Relaxed structures: Cmcm YGe(001) on Pm-3m TmTl(110)

5 cells of YGe(001) on 6 of TmTl(110), with [010] along [1-10]; the film is strained by +4.0% and −1.9% in the plane and −1.1% along its normal. The learned potential PET-MAD placed the film on the substrate, for up to three pairs of terminations. DFT then relaxed up to 6 Å on each side of the interface, with the rest of the substrate held and the rest of the film rigid, and the same atoms of each slab alone.

The interface (30 Ge, 30 Tl, 30 Tm and 30 Y atoms), relaxed in r2SCAN+rVV10:
120
Lattice="0 10.4859 0 -11.122 -5.243 0 0 0 38.4" pbc="T T F"
Tl -9.276 -2.613 7.476
Tl -5.569 -2.613 7.476
Tl -9.276 2.63 7.476
Tl -5.569 2.63 7.476
Tl -1.862 2.63 7.476
Tl -1.862 7.873 7.476
Tm -7.423 0.01 7.575
Tm -3.715 0.01 7.575
Tm -0.008 0.01 7.575
Tm -7.423 5.253 7.575
Tm -3.715 5.253 7.575
Tm -0.008 5.253 7.575
Tm -7.418 -2.616 10.302
Tl -9.27 0.009 10.283
Tl -5.563 0.009 10.283
Tl -1.856 0.009 10.283
Tm -7.418 2.627 10.302
Tm -3.711 2.627 10.302
Tm -0.004 2.627 10.302
Tl -9.27 5.252 10.283
Tl -5.563 5.252 10.283
Tl -1.856 5.252 10.283
Tm -3.711 7.87 10.302
Tm -0.004 7.87 10.302
Tl -9.268 -2.622 12.98
Tl -5.561 -2.621 12.98
Tm -7.415 0 12.98
Tm -3.707 0 12.98
Tm 0 0 12.98
Tl -9.268 2.622 12.98
Tl -5.561 2.621 12.98
Tl -1.854 2.622 12.98
Tm -7.415 5.243 12.98
Tm -3.707 5.243 12.98
Tm 0 5.243 12.98
Tl -1.854 7.865 12.98
Tm -7.356 -2.607 15.544
Tm -7.454 2.615 15.527
Tm -3.694 2.585 15.482
Tm -0.004 2.586 15.485
Tl -9.279 0.024 15.625
Tl -5.536 5.274 15.615
Tl -1.853 5.307 15.614
Tl -5.519 -0.008 15.717
Tl -9.287 5.247 15.69
Tm -0.017 7.907 15.746
Tl -1.849 -0.041 15.83
Tm -3.68 7.906 15.769
Tl -9.279 -2.941 17.983
Tl -5.554 2.308 17.975
Tl -1.853 2.284 17.973
Tl -9.167 2.267 18.252
Tm -0.023 4.829 18.345
Tl -5.672 7.496 18.29
Tm -7.501 -0.282 18.416
Tm -3.694 4.821 18.353
Tm -7.344 4.952 18.383
Tl -1.849 7.504 18.445
Tm -3.838 -0.142 18.847
Tm -10.989 5.097 18.834
Y -8.493 -2.92 20.933
Ge -6.129 -0.638 20.865
Ge -1.833 -0.636 20.89
Y -10.751 2.224 20.948
Y -6.269 2.34 20.934
Ge -8.65 4.596 20.866
Ge -10.651 -0.737 21.04
Y -1.827 2.385 20.999
Y -4.022 7.462 20.954
Ge -4.099 4.5 21.057
Ge -10.714 -2.386 22.922
Ge -6.257 -2.378 22.853
Y -4.031 -0.054 22.872
Y -8.447 -0.045 22.885
Ge -8.518 2.865 22.853
Ge -4.059 2.852 22.934
Y -10.746 5.191 22.871
Y -6.324 5.198 22.886
Y -1.821 5.193 22.943
Ge -1.826 8.097 22.876
Y -8.485 -2.928 24.875
Ge -10.705 -0.592 24.898
Ge -6.26 -0.585 24.875
Ge -1.825 -0.586 24.878
Y -10.718 2.314 24.855
Y -6.286 2.316 24.878
Y -1.823 2.308 24.898
Ge -8.51 4.658 24.877
Ge -4.059 4.651 24.899
Y -4.051 7.556 24.853
Ge -10.725 -2.389 26.806
Ge -6.276 -2.389 26.806
Y -8.497 -0.063 26.815
Y -4.048 -0.064 26.815
Ge -8.5 2.854 26.806
Ge -4.051 2.855 26.806
Y -10.721 5.179 26.815
Y -6.272 5.179 26.815
Y -1.823 5.179 26.815
Ge -1.827 8.098 26.806
Y -8.498 -2.945 28.808
Ge -10.722 -0.626 28.8
Ge -6.273 -0.626 28.8
Ge -1.824 -0.626 28.8
Y -10.722 2.298 28.808
Y -6.273 2.298 28.808
Y -1.824 2.298 28.808
Ge -8.498 4.617 28.8
Ge -4.049 4.617 28.8
Y -4.049 7.541 28.808
Y -8.497 -0.118 30.728
Y -4.048 -0.118 30.728
Y -10.721 5.125 30.728
Y -6.272 5.125 30.728
Y -1.824 5.125 30.728
Ge -10.719 -2.188 30.807
Ge -6.27 -2.188 30.807
Ge -8.494 3.054 30.807
Ge -4.045 3.054 30.807
Ge -1.821 8.297 30.807

The strained slab of Cmcm YGe(001) alone (30 Ge and 30 Y atoms), relaxed in r2SCAN+rVV10:
60
Lattice="0 10.4859 0 -11.122 -5.243 0 0 0 23.04" pbc="T T F"
Ge -10.716 -0.854 6.523
Ge -6.268 -0.854 6.523
Ge -1.819 -0.854 6.523
Ge -8.492 4.389 6.523
Ge -4.043 4.389 6.523
Y -8.498 -2.93 6.644
Y -10.722 2.313 6.644
Y -6.273 2.313 6.644
Y -1.824 2.313 6.644
Y -4.049 7.556 6.644
Y -8.498 -0.077 8.547
Y -4.049 -0.077 8.547
Y -10.722 5.166 8.547
Y -6.273 5.166 8.547
Y -1.825 5.166 8.547
Ge -10.726 -2.371 8.552
Ge -6.277 -2.371 8.552
Ge -8.501 2.872 8.552
Ge -4.052 2.872 8.552
Ge -1.828 8.115 8.552
Y -8.492 -2.955 10.543
Y -10.716 2.287 10.543
Y -6.268 2.287 10.543
Y -1.819 2.287 10.543
Y -4.043 7.53 10.543
Ge -10.716 -0.601 10.555
Ge -6.267 -0.602 10.555
Ge -1.818 -0.602 10.555
Ge -8.491 4.642 10.555
Ge -4.043 4.641 10.555
Ge -10.725 -2.411 12.479
Ge -6.276 -2.411 12.479
Y -8.497 -0.086 12.489
Y -4.048 -0.086 12.489
Ge -8.5 2.832 12.479
Ge -4.051 2.832 12.479
Y -10.721 5.157 12.489
Y -6.272 5.157 12.489
Y -1.823 5.157 12.489
Ge -1.827 8.075 12.479
Y -8.498 -2.967 14.482
Ge -10.722 -0.648 14.473
Ge -6.273 -0.648 14.473
Ge -1.824 -0.648 14.473
Y -10.722 2.276 14.482
Y -6.273 2.276 14.482
Y -1.824 2.276 14.482
Ge -8.498 4.595 14.473
Ge -4.049 4.595 14.473
Y -4.049 7.519 14.482
Y -8.497 -0.14 16.402
Y -4.048 -0.14 16.402
Y -10.721 5.103 16.402
Y -6.272 5.103 16.402
Y -1.824 5.103 16.402
Ge -10.719 -2.211 16.48
Ge -6.27 -2.211 16.48
Ge -8.494 3.032 16.48
Ge -4.045 3.032 16.48
Ge -1.821 8.275 16.48
